Relaxed surfaces of Zr3In (P63/mmc)

Miller indices refer to the conventional cell with roughly a = 6.2 Å, c = 5.2 Å. A slab's termination, or an adsorbate's site, needn't be the most stable one. Unless it was free, the lattice is the bulk crystal's, which may come from another functional.

A (0001) slab (6 In and 18 Zr atoms), relaxed in r2SCAN:
24
Lattice="6.3158 0 0 -3.1579 5.4696 0 0 0 28.0001" pbc="T T F"
In 3.158 1.823 7.43
Zr 0 1.886 7.599
Zr -1.525 4.527 7.599
Zr 1.525 4.527 7.599
Zr 1.597 0.922 10.057
Zr 4.719 0.922 10.057
In 0 3.646 10.136
Zr 3.158 3.626 10.057
Zr 0 1.845 12.715
In 3.158 1.823 12.684
Zr -1.56 4.547 12.715
Zr 1.56 4.547 12.715
Zr 1.598 0.922 15.285
Zr 4.718 0.922 15.285
In 0 3.646 15.316
Zr 3.158 3.625 15.285
Zr 0 1.844 17.943
In 3.158 1.823 17.864
Zr -1.561 4.548 17.943
Zr 1.561 4.548 17.943
Zr 1.633 0.943 20.401
Zr 4.683 0.943 20.401
Zr 3.158 3.584 20.401
In 0 3.646 20.571

A (10-10) slab (6 In and 18 Zr atoms), relaxed in r2SCAN:
24
Lattice="5.2001 0 0 0 6.3158 0 0 0 29.6369" pbc="T T F"
In 3.9 0 7.541
Zr 3.9 3.158 7.483
Zr 1.3 1.616 8.429
Zr 1.3 4.699 8.429
Zr 3.9 1.6 10.295
Zr 3.9 4.715 10.295
In 1.3 0 11.124
Zr 1.3 3.158 11.231
Zr 3.9 0 12.943
In 3.9 3.158 13.028
Zr 1.3 1.587 13.879
Zr 1.3 4.729 13.879
Zr 3.9 1.587 15.758
Zr 3.9 4.729 15.758
In 1.3 3.158 16.609
Zr 1.3 0 16.694
Zr 3.9 3.158 18.406
In 3.9 0 18.513
Zr 1.3 1.6 19.342
Zr 1.3 4.715 19.342
Zr 3.9 1.616 21.208
Zr 3.9 4.699 21.208
In 1.3 0 22.096
Zr 1.3 3.158 22.153

A (20-21) slab (10 In and 30 Zr atoms), relaxed in r2SCAN:
40
Lattice="6.3158 0 0 3.1579 11.7507 0 0 0 25.108" pbc="T T F"
In 3.158 5.051 7.489
Zr 6.316 4.897 7.602
Zr 4.74 10.852 7.616
Zr 7.892 10.852 7.616
Zr 3.158 1.85 7.936
In 6.316 1.768 7.879
Zr 4.796 7.623 7.961
Zr 7.836 7.623 7.961
Zr 1.561 3.672 9.886
Zr 4.755 3.672 9.886
In 3.158 9.534 9.912
Zr 6.316 9.52 9.965
Zr 1.576 0.478 10.347
Zr 4.74 0.478 10.347
Zr 3.158 6.427 10.307
In 6.316 6.374 10.34
In 6.316 2.363 12.328
Zr 4.745 8.249 12.339
Zr 7.886 8.249 12.339
Zr 3.158 2.319 12.364
Zr 3.158 10.998 12.744
Zr 1.571 5.069 12.769
Zr 4.745 5.069 12.769
In 6.316 10.955 12.78
Zr 1.582 1.089 14.761
Zr 4.734 1.089 14.761
Zr 3.158 6.891 14.801
In 6.316 6.943 14.768
Zr 6.316 3.797 15.143
In 3.158 3.784 15.196
Zr 4.755 9.646 15.222
Zr 7.877 9.646 15.222
Zr 4.796 5.694 17.147
Zr 7.836 5.694 17.147
Zr 3.158 11.468 17.172
In 6.316 11.55 17.229
Zr 1.576 2.466 17.492
Zr 4.74 2.466 17.492
Zr 6.316 8.42 17.506
In 3.158 8.267 17.619

A (30-31) slab (12 In and 36 Zr atoms), relaxed in r2SCAN:
48
Lattice="6.3158 0 0 3.1579 16.5312 0 0 0 24.5112" pbc="T T F"
In 6.316 2.495 7.547
Zr 4.712 16.332 7.641
Zr 7.919 16.332 7.641
Zr 3.158 2.409 7.69
In 3.158 10.604 8.331
Zr 6.316 10.47 8.493
Zr 4.793 13.198 8.463
Zr 7.839 13.198 8.463
Zr 3.158 7.556 9.15
Zr 1.59 4.638 9.216
Zr 4.726 4.638 9.216
In 6.316 7.381 9.186
In 3.158 15.356 10.112
Zr 6.316 15.364 10.143
Zr 1.538 1.551 10.185
Zr 4.778 1.551 10.185
Zr 4.745 9.55 10.897
Zr 7.886 9.55 10.897
Zr 3.158 12.346 10.955
In 6.316 12.311 11.004
Zr 3.158 3.69 11.799
In 6.316 3.762 11.764
Zr 1.604 6.457 11.804
Zr 4.712 6.457 11.804
In 3.158 0.623 12.748
Zr 6.316 0.696 12.712
Zr 4.712 14.46 12.708
Zr 7.92 14.46 12.708
In 6.316 8.606 13.507
Zr 3.158 8.57 13.556
Zr 4.745 11.366 13.614
Zr 7.886 11.366 13.614
Zr 1.62 2.835 14.326
Zr 4.696 2.835 14.326
In 3.158 5.56 14.399
Zr 6.316 5.553 14.368
In 6.316 13.535 15.325
Zr 4.726 16.278 15.295
Zr 7.905 16.278 15.295
Zr 3.158 13.36 15.361
Zr 1.523 7.719 16.048
Zr 4.793 7.719 16.048
Zr 6.316 10.446 16.018
In 3.158 10.312 16.18
Zr 6.316 1.976 16.821
Zr 1.603 4.584 16.871
Zr 4.712 4.584 16.871
In 3.158 1.89 16.964
